Relaxed structures from a DFT study of atomic O adsorbed on fluorinated α-Al2O3(1-102), with 8.2 terminal F and 8.2 bridging F per nm²

They can include metastable forms and reference structures, such as a clean host or a free molecule. Learned potentials proposed many of the starting structures, and made any amorphous part.

A slab (Al60F40O71, net moment 2 μB), relaxed in r2SCAN+rVV10 with the first 60 atoms held:
171
Lattice="10.7983 0 0 0.6738 11.2722 0 0 0 29" pbc="T T F"
F 8.85 0.266 5
F 0.411 1.904 5.001
F 4.666 2.52 5.001
F 7.024 4.159 5.001
F 0.482 4.775 5.001
F 2.84 6.413 5.001
F 7.095 7.029 5
F 9.453 8.667 5.001
F 2.911 9.284 5.001
F 5.269 10.922 5.001
F 1.98 0.335 6.452
F 6.678 0.714 6.452
F 8.594 2.59 6.452
F 2.493 2.968 6.452
F 4.409 4.844 6.452
F 9.107 5.222 6.452
F 11.023 7.099 6.452
F 4.922 7.477 6.452
F 6.838 9.353 6.452
F 0.738 9.731 6.452
Al 8.525 0.551 6.565
Al 0.829 1.789 6.566
Al 4.34 2.805 6.566
Al 7.442 4.043 6.566
Al 10.954 5.06 6.566
Al 3.258 6.297 6.566
Al 6.769 7.314 6.565
Al 9.871 8.552 6.565
Al 2.585 9.569 6.565
Al 5.686 10.806 6.566
O 10.213 0.896 7.395
O 4.372 1.134 7.395
O 6.029 3.15 7.395
O 10.986 3.389 7.395
O 1.844 5.405 7.395
O 6.801 5.643 7.395
O 8.458 7.659 7.395
O 2.617 7.898 7.395
O 4.273 9.914 7.395
O 9.231 10.152 7.395
Al 2.865 0.33 8.176
Al 6.187 1.45 8.176
Al 9.479 2.585 8.176
Al 2.002 3.704 8.176
Al 5.295 4.839 8.176
Al 8.616 5.959 8.176
Al 1.11 7.094 8.176
Al 4.431 8.213 8.176
Al 7.724 9.348 8.176
Al 11.045 10.468 8.176
O 8.004 1.367 8.489
O 1.796 1.802 8.488
O 3.819 3.622 8.489
O 8.411 4.057 8.489
O 10.433 5.876 8.489
O 4.226 6.311 8.489
O 6.248 8.13 8.489
O 10.84 8.565 8.489
O 2.063 10.385 8.489
O 6.655 10.82 8.489
O 7.911 6.234 9.848
O 8.342 8.922 9.847
O 10.352 10.746 9.849
O 5.486 1.724 9.851
O 10.096 2.152 9.852
O 1.312 3.983 9.857
O 5.907 4.41 9.854
O 1.726 6.663 9.851
O 3.738 8.492 9.85
O 4.149 11.176 9.854
Al 8.594 0.934 10.191
Al 1.112 2.061 10.197
Al 4.399 3.184 10.194
Al 7.726 4.3 10.197
Al 11.012 5.437 10.197
Al 3.536 6.557 10.195
Al 6.829 7.686 10.191
Al 10.164 8.809 10.188
Al 2.647 9.947 10.19
Al 5.963 11.072 10.188
O 7.099 0.093 10.906
O 1.234 0.352 10.916
O 2.914 2.352 10.926
O 7.84 2.591 10.904
O 9.522 4.584 10.874
O 3.663 4.858 10.933
O 5.34 6.857 10.918
O 10.266 7.108 10.888
O 1.161 9.112 10.91
O 6.083 9.365 10.902
Al 3.03 0.645 11.64
Al 6.362 1.759 11.63
Al 9.649 2.905 11.637
Al 5.489 5.149 11.633
Al 8.771 6.264 11.622
Al 1.269 7.389 11.635
Al 4.592 8.531 11.625
Al 7.914 9.651 11.591
Al 11.213 10.792 11.622
Al 2.154 4.043 11.654
O 4.849 0.534 11.984
O 9.453 0.962 11.982
O 0.671 2.797 11.988
O 5.263 3.213 11.967
O 7.279 5.041 12.003
O 1.072 5.488 12.002
O 3.093 7.314 11.972
O 7.685 7.737 11.968
O 9.719 9.568 11.974
O 3.51 9.99 11.984
O 9.37 5.807 13.235
O 6.932 1.316 13.348
O 8.958 3.121 13.312
O 0.579 7.677 13.301
O 5.167 8.101 13.344
O 7.192 9.903 13.268
O 1.007 10.37 13.336
O 2.35 0.903 13.354
O 2.773 3.596 13.362
O 4.776 5.423 13.353
Al 4.577 3.444 13.621
Al 3.677 6.921 13.649
Al 6.992 8.041 13.648
Al 10.385 9.151 13.637
Al 5.464 0.112 13.656
Al 8.772 1.273 13.664
Al 1.26 2.378 13.671
Al 11.081 5.824 13.717
Al 2.813 10.257 13.657
Al 8.029 4.659 13.754
O 6.979 6.295 14.311
O 8.721 8.535 14.314
O 4.736 1.781 14.446
O 6.337 3.807 14.402
O 2.263 6.089 14.445
O 4.631 10.582 14.442
O 10.575 1.579 14.472
O 0.553 4.07 14.451
O 2.97 8.568 14.471
O 9.6 10.841 14.488
Al 5.609 5.353 15.147
Al 6.445 2.163 15.219
Al 2.22 4.432 15.228
Al 3.302 0.91 15.257
Al 9.942 3.223 15.338
Al 4.654 8.926 15.28
Al 11.287 11.195 15.288
F 6.363 0.063 15.405
F 8.238 1.889 15.383
F 2.18 2.37 15.387
F 4.114 4.259 15.425
F 10.866 6.539 15.402
F 4.621 6.848 15.437
Al 1.541 7.612 15.359
F 6.498 8.782 15.351
F 11.199 9.117 15.366
Al 8.241 9.982 15.418
F 2.328 11.011 15.397
O 8.686 4.481 15.468
F 8.204 7.025 16.166
F 6.396 5.304 16.704
F 3.758 0.8 16.817
F 6.141 2.523 16.789
F 1.972 4.699 16.818
Al 8.197 5.46 16.836
F 10.258 0.099 16.866
F 10.443 2.945 16.871
F 2.091 7.65 16.892
F 4.423 9.194 16.868
F 8.602 9.688 16.968
F 8.722 5.242 18.349

A slab (Al60F40O71), relaxed in r2SCAN+rVV10 with the first 60 atoms held:
171
Lattice="10.7983 0 0 0.6738 11.2722 0 0 0 29" pbc="T T F"
F 8.85 0.266 5
F 0.411 1.904 5.001
F 4.666 2.52 5.001
F 7.024 4.159 5.001
F 0.482 4.775 5.001
F 2.84 6.413 5.001
F 7.095 7.029 5
F 9.453 8.667 5.001
F 2.911 9.284 5.001
F 5.269 10.922 5.001
F 1.98 0.335 6.452
F 6.678 0.714 6.452
F 8.594 2.59 6.452
F 2.493 2.968 6.452
F 4.409 4.844 6.452
F 9.107 5.222 6.452
F 11.023 7.099 6.452
F 4.922 7.477 6.452
F 6.838 9.353 6.452
F 0.738 9.731 6.452
Al 8.525 0.551 6.565
Al 0.829 1.789 6.566
Al 4.34 2.805 6.566
Al 7.442 4.043 6.566
Al 10.954 5.06 6.566
Al 3.258 6.297 6.566
Al 6.769 7.314 6.565
Al 9.871 8.552 6.565
Al 2.585 9.569 6.565
Al 5.686 10.806 6.566
O 10.213 0.896 7.395
O 4.372 1.134 7.395
O 6.029 3.15 7.395
O 10.986 3.389 7.395
O 1.844 5.405 7.395
O 6.801 5.643 7.395
O 8.458 7.659 7.395
O 2.617 7.898 7.395
O 4.273 9.914 7.395
O 9.231 10.152 7.395
Al 2.865 0.33 8.176
Al 6.187 1.45 8.176
Al 9.479 2.585 8.176
Al 2.002 3.704 8.176
Al 5.295 4.839 8.176
Al 8.616 5.959 8.176
Al 1.11 7.094 8.176
Al 4.431 8.213 8.176
Al 7.724 9.348 8.176
Al 11.045 10.468 8.176
O 8.004 1.367 8.489
O 1.796 1.802 8.488
O 3.819 3.622 8.489
O 8.411 4.057 8.489
O 10.433 5.876 8.489
O 4.226 6.311 8.489
O 6.248 8.13 8.489
O 10.84 8.565 8.489
O 2.063 10.385 8.489
O 6.655 10.82 8.489
O 5.487 1.726 9.85
O 10.097 2.151 9.847
O 10.351 10.742 9.848
O 1.311 3.983 9.853
O 5.907 4.411 9.852
O 7.914 6.239 9.851
O 1.728 6.664 9.852
O 3.742 8.491 9.853
O 8.335 8.921 9.853
O 4.151 11.174 9.851
Al 8.591 0.931 10.191
Al 1.111 2.058 10.193
Al 4.4 3.185 10.194
Al 7.723 4.301 10.193
Al 11.014 5.435 10.192
Al 3.543 6.56 10.194
Al 6.833 7.693 10.192
Al 10.155 8.808 10.19
Al 2.651 9.942 10.191
Al 5.964 11.072 10.189
O 7.096 0.095 10.916
O 1.234 0.349 10.912
O 2.912 2.351 10.917
O 7.837 2.591 10.897
O 9.523 4.585 10.865
O 3.661 4.856 10.916
O 5.348 6.861 10.918
O 10.271 7.108 10.898
O 1.161 9.107 10.917
O 6.093 9.369 10.923
Al 3.029 0.647 11.631
Al 6.356 1.769 11.63
Al 9.649 2.906 11.621
Al 2.16 4.038 11.645
Al 5.482 5.148 11.632
Al 8.779 6.258 11.622
Al 1.283 7.381 11.631
Al 4.603 8.528 11.643
Al 7.897 9.662 11.624
Al 11.212 10.79 11.619
O 4.844 0.541 11.973
O 9.453 0.964 11.969
O 0.667 2.798 11.98
O 5.266 3.215 11.979
O 7.276 5.041 11.993
O 1.073 5.485 11.997
O 3.104 7.306 11.98
O 7.705 7.741 11.992
O 9.709 9.563 11.97
O 3.514 9.988 11.98
O 9.366 5.771 13.234
O 2.347 0.9 13.342
O 8.943 3.12 13.289
O 2.758 3.591 13.347
O 4.774 5.399 13.32
O 0.579 7.672 13.32
O 1.003 10.362 13.33
O 6.924 1.324 13.352
O 5.204 8.104 13.353
O 7.222 9.942 13.351
Al 5.436 0.137 13.641
Al 8.761 1.291 13.637
Al 4.584 3.498 13.649
Al 10.348 9.136 13.621
Al 2.815 10.266 13.648
Al 1.276 2.378 13.654
Al 7.983 4.648 13.715
Al 11.084 5.78 13.7
Al 3.718 6.87 13.652
Al 7.056 7.99 13.678
O 4.733 1.791 14.45
O 2.233 6.084 14.435
O 6.968 6.252 14.356
O 8.856 8.384 14.448
O 2.98 8.574 14.438
O 4.634 10.589 14.436
O 9.595 10.861 14.423
O 10.582 1.582 14.454
O 6.365 3.816 14.472
O 0.536 4.069 14.461
Al 8.152 9.989 15.089
Al 2.22 4.425 15.234
Al 4.673 8.902 15.229
Al 11.283 11.187 15.248
Al 3.309 0.914 15.27
Al 6.436 2.161 15.261
Al 9.959 3.165 15.341
Al 1.602 7.639 15.32
F 6.383 0.077 15.446
F 8.265 1.945 15.377
F 2.171 2.373 15.382
F 4.067 4.235 15.386
F 8.749 4.449 15.371
Al 5.689 5.34 15.385
O 10.719 6.756 15.369
F 4.598 6.853 15.389
F 6.535 8.764 15.351
F 11.238 9.193 15.385
F 2.32 11.023 15.39
Al 9.3 7.656 16.225
F 7.898 6.713 16.254
F 8.692 9.363 16.637
F 10.162 0.108 16.807
F 3.714 0.791 16.839
F 6.112 2.37 16.842
F 1.883 4.747 16.797
F 4.45 9.196 16.815
F 10.419 2.955 16.886
F 2.139 7.651 16.858
F 5.973 5.205 16.976
F 10.158 7.387 17.618

A slab (Al60F40O71), relaxed in r2SCAN+rVV10 with the first 60 atoms held:
171
Lattice="10.7983 0 0 0.6738 11.2722 0 0 0 29" pbc="T T F"
F 8.85 0.266 5
F 0.411 1.904 5.001
F 4.666 2.52 5.001
F 7.024 4.159 5.001
F 0.482 4.775 5.001
F 2.84 6.413 5.001
F 7.095 7.029 5
F 9.453 8.667 5.001
F 2.911 9.284 5.001
F 5.269 10.922 5.001
F 1.98 0.335 6.452
F 6.678 0.714 6.452
F 8.594 2.59 6.452
F 2.493 2.968 6.452
F 4.409 4.844 6.452
F 9.107 5.222 6.452
F 11.023 7.099 6.452
F 4.922 7.477 6.452
F 6.838 9.353 6.452
F 0.738 9.731 6.452
Al 8.525 0.551 6.565
Al 0.829 1.789 6.566
Al 4.34 2.805 6.566
Al 7.442 4.043 6.566
Al 10.954 5.06 6.566
Al 3.258 6.297 6.566
Al 6.769 7.314 6.565
Al 9.871 8.552 6.565
Al 2.585 9.569 6.565
Al 5.686 10.806 6.566
O 10.213 0.896 7.395
O 4.372 1.134 7.395
O 6.029 3.15 7.395
O 10.986 3.389 7.395
O 1.844 5.405 7.395
O 6.801 5.643 7.395
O 8.458 7.659 7.395
O 2.617 7.898 7.395
O 4.273 9.914 7.395
O 9.231 10.152 7.395
Al 2.865 0.33 8.176
Al 6.187 1.45 8.176
Al 9.479 2.585 8.176
Al 2.002 3.704 8.176
Al 5.295 4.839 8.176
Al 8.616 5.959 8.176
Al 1.11 7.094 8.176
Al 4.431 8.213 8.176
Al 7.724 9.348 8.176
Al 11.045 10.468 8.176
O 8.004 1.367 8.489
O 1.796 1.802 8.488
O 3.819 3.622 8.489
O 8.411 4.057 8.489
O 10.433 5.876 8.489
O 4.226 6.311 8.489
O 6.248 8.13 8.489
O 10.84 8.565 8.489
O 2.063 10.385 8.489
O 6.655 10.82 8.489
O 5.488 1.726 9.846
O 10.095 2.154 9.849
O 5.905 4.409 9.845
O 7.914 6.238 9.836
O 1.728 6.665 9.845
O 3.74 8.492 9.846
O 8.341 8.925 9.842
O 10.353 10.75 9.845
O 4.151 11.176 9.849
O 1.311 3.983 9.851
Al 8.595 0.934 10.198
Al 1.108 2.059 10.202
Al 4.401 3.187 10.198
Al 7.718 4.299 10.204
Al 11.025 5.441 10.2
Al 3.54 6.562 10.2
Al 6.832 7.692 10.195
Al 10.158 8.817 10.194
Al 2.652 9.945 10.196
Al 5.965 11.074 10.195
O 7.098 0.093 10.905
O 1.232 0.349 10.918
O 2.911 2.351 10.921
O 7.845 2.591 10.908
O 9.532 4.587 10.875
O 3.661 4.856 10.918
O 5.344 6.858 10.921
O 10.27 7.11 10.884
O 1.162 9.114 10.908
O 6.082 9.361 10.897
Al 3.031 0.645 11.641
Al 6.361 1.762 11.634
Al 5.492 5.151 11.641
Al 8.765 6.271 11.597
Al 1.273 7.399 11.637
Al 4.607 8.53 11.648
Al 7.905 9.649 11.616
Al 11.21 10.786 11.637
Al 9.644 2.909 11.654
Al 2.16 4.039 11.653
O 4.849 0.538 11.976
O 9.451 0.969 11.984
O 0.668 2.799 11.982
O 5.262 3.212 11.963
O 7.292 5.031 11.965
O 1.081 5.491 11.994
O 3.098 7.314 11.966
O 7.702 7.735 11.958
O 9.718 9.569 11.968
O 3.512 9.988 11.98
O 9.405 5.782 13.202
O 2.347 0.898 13.35
O 6.936 1.322 13.341
O 8.963 3.149 13.34
O 4.739 5.394 13.327
O 0.585 7.678 13.304
O 7.159 9.897 13.262
O 0.998 10.36 13.344
O 2.764 3.58 13.357
O 5.182 8.098 13.366
Al 4.576 3.458 13.628
Al 3.685 6.896 13.64
Al 5.471 0.098 13.651
Al 8.764 1.262 13.668
Al 1.263 2.373 13.665
Al 11.124 5.82 13.722
Al 7.074 7.963 13.693
Al 10.33 9.123 13.655
Al 2.807 10.248 13.654
Al 7.981 4.723 13.77
O 7.021 6.27 14.292
O 10.575 1.573 14.448
O 4.73 1.78 14.439
O 6.341 3.798 14.4
O 0.559 4.066 14.442
O 2.257 6.077 14.429
O 8.758 8.487 14.355
O 2.965 8.557 14.447
O 4.629 10.576 14.426
O 9.598 10.841 14.483
Al 5.675 5.402 15.085
Al 3.304 0.898 15.239
Al 6.435 2.151 15.218
Al 2.24 4.417 15.218
Al 4.687 8.896 15.205
Al 9.909 3.228 15.265
Al 1.542 7.624 15.324
Al 11.285 11.177 15.256
F 6.362 0.06 15.374
F 8.242 1.915 15.382
F 2.185 2.365 15.391
F 4.113 4.269 15.411
F 10.884 6.537 15.395
F 4.614 6.845 15.414
F 6.525 8.77 15.387
F 11.228 9.133 15.389
Al 8.233 9.919 15.384
F 2.333 11.006 15.386
O 8.707 4.54 15.474
F 8.451 7.096 16.64
F 6.405 5.352 16.68
F 10.31 0.166 16.848
F 3.752 0.761 16.807
F 6.123 2.505 16.788
F 10.431 2.927 16.812
F 1.936 4.696 16.808
F 4.36 9.167 16.795
Al 8.195 5.469 16.894
F 2.128 7.597 16.865
F 8.609 9.855 16.966
F 8.6 4.843 18.348

A slab (Al60F40O70), relaxed in r2SCAN+rVV10 with the first 60 atoms held:
170
Lattice="10.7983 0 0 0.6738 11.2722 0 0 0 29" pbc="T T F"
F 8.85 0.266 5
F 0.411 1.904 5.001
F 4.666 2.52 5.001
F 7.024 4.159 5.001
F 0.482 4.775 5.001
F 2.84 6.413 5.001
F 7.095 7.029 5
F 9.453 8.667 5.001
F 2.911 9.284 5.001
F 5.269 10.922 5.001
F 1.98 0.335 6.452
F 6.678 0.714 6.452
F 8.594 2.59 6.452
F 2.493 2.968 6.452
F 4.409 4.844 6.452
F 9.107 5.222 6.452
F 11.023 7.099 6.452
F 4.922 7.477 6.452
F 6.838 9.353 6.452
F 0.738 9.731 6.452
Al 8.525 0.551 6.565
Al 0.829 1.789 6.566
Al 4.34 2.805 6.566
Al 7.442 4.043 6.566
Al 10.954 5.06 6.566
Al 3.258 6.297 6.566
Al 6.769 7.314 6.565
Al 9.871 8.552 6.565
Al 2.585 9.569 6.565
Al 5.686 10.806 6.566
O 10.213 0.896 7.395
O 4.372 1.134 7.395
O 6.029 3.15 7.395
O 10.986 3.389 7.395
O 1.844 5.405 7.395
O 6.801 5.643 7.395
O 8.458 7.659 7.395
O 2.617 7.898 7.395
O 4.273 9.914 7.395
O 9.231 10.152 7.395
Al 2.865 0.33 8.176
Al 6.187 1.45 8.176
Al 9.479 2.585 8.176
Al 2.002 3.704 8.176
Al 5.295 4.839 8.176
Al 8.616 5.959 8.176
Al 1.11 7.094 8.176
Al 4.431 8.213 8.176
Al 7.724 9.348 8.176
Al 11.045 10.468 8.176
O 8.004 1.367 8.489
O 1.796 1.802 8.488
O 3.819 3.622 8.489
O 8.411 4.057 8.489
O 10.433 5.876 8.489
O 4.226 6.311 8.489
O 6.248 8.13 8.489
O 10.84 8.565 8.489
O 2.063 10.385 8.489
O 6.655 10.82 8.489
O 5.49 1.726 9.85
O 5.896 4.406 9.845
O 7.919 6.241 9.839
O 10.096 2.152 9.854
O 1.31 3.981 9.859
O 1.727 6.663 9.854
O 3.741 8.487 9.851
O 8.336 8.926 9.851
O 10.356 10.749 9.85
O 4.153 11.174 9.854
Al 8.591 0.923 10.187
Al 1.113 2.05 10.195
Al 4.394 3.182 10.188
Al 7.715 4.307 10.183
Al 11.021 5.443 10.193
Al 3.54 6.575 10.193
Al 6.839 7.699 10.198
Al 10.15 8.82 10.192
Al 2.655 9.934 10.191
Al 5.971 11.059 10.192
O 7.101 0.096 10.921
O 1.234 0.345 10.922
O 2.907 2.351 10.929
O 7.847 2.599 10.921
O 9.525 4.588 10.865
O 3.655 4.859 10.92
O 5.344 6.86 10.924
O 10.279 7.113 10.892
O 1.167 9.112 10.916
O 6.088 9.361 10.915
Al 3.039 0.631 11.627
Al 6.349 1.762 11.619
Al 9.648 2.914 11.615
Al 2.148 4.05 11.644
Al 5.453 5.153 11.618
Al 8.796 6.278 11.599
Al 1.282 7.397 11.641
Al 11.216 10.768 11.642
Al 4.627 8.52 11.673
Al 7.89 9.647 11.664
O 7.256 5.039 11.924
O 4.852 0.546 11.975
O 9.458 0.98 11.981
O 0.661 2.802 11.995
O 5.257 3.214 11.969
O 1.072 5.489 12.01
O 3.106 7.306 11.981
O 7.71 7.726 11.977
O 9.72 9.574 11.972
O 3.523 9.976 11.986
O 9.365 5.744 13.228
O 2.365 0.879 13.333
O 6.939 1.35 13.349
O 4.747 5.375 13.339
O 0.593 7.675 13.31
O 7.182 9.939 13.319
O 8.935 3.188 13.357
O 2.746 3.587 13.37
O 5.207 8.078 13.398
O 1.003 10.36 13.359
Al 5.461 0.084 13.638
Al 8.731 1.178 13.618
Al 1.323 2.338 13.638
Al 4.567 3.465 13.627
Al 7.865 4.779 13.604
Al 11.073 5.852 13.719
Al 3.694 6.89 13.658
Al 10.293 9.079 13.661
Al 2.817 10.232 13.656
Al 7.175 7.919 13.751
O 10.599 1.585 14.422
O 4.727 1.8 14.439
O 6.409 3.799 14.415
O 7.073 6.229 14.376
O 8.816 8.431 14.396
O 4.64 10.58 14.438
O 0.52 4.064 14.482
O 2.263 6.07 14.456
O 2.978 8.546 14.459
O 9.607 10.859 14.465
Al 9.851 3.156 14.942
Al 5.694 5.398 15.094
Al 6.437 2.109 15.199
Al 2.24 4.423 15.213
Al 4.72 8.889 15.201
Al 11.292 11.13 15.24
Al 3.321 0.88 15.264
Al 8.212 9.887 15.276
F 6.373 0.141 15.38
F 8.346 1.994 15.382
F 2.166 2.328 15.368
F 4.125 4.25 15.418
F 10.874 6.538 15.399
F 4.633 6.808 15.448
Al 1.547 7.625 15.352
F 6.559 8.747 15.408
F 11.256 9.176 15.422
F 2.352 11.007 15.387
F 8.891 4.415 15.775
F 6.402 5.242 16.729
F 10.358 0.413 16.767
F 3.774 0.838 16.83
F 6.244 2.534 16.774
F 1.864 4.524 16.806
F 4.415 9.17 16.783
F 2.092 7.566 16.891
F 8.612 9.909 16.861
F 8.553 6.825 17.116
Al 8.084 5.276 17.25
F 8.454 4.206 18.409
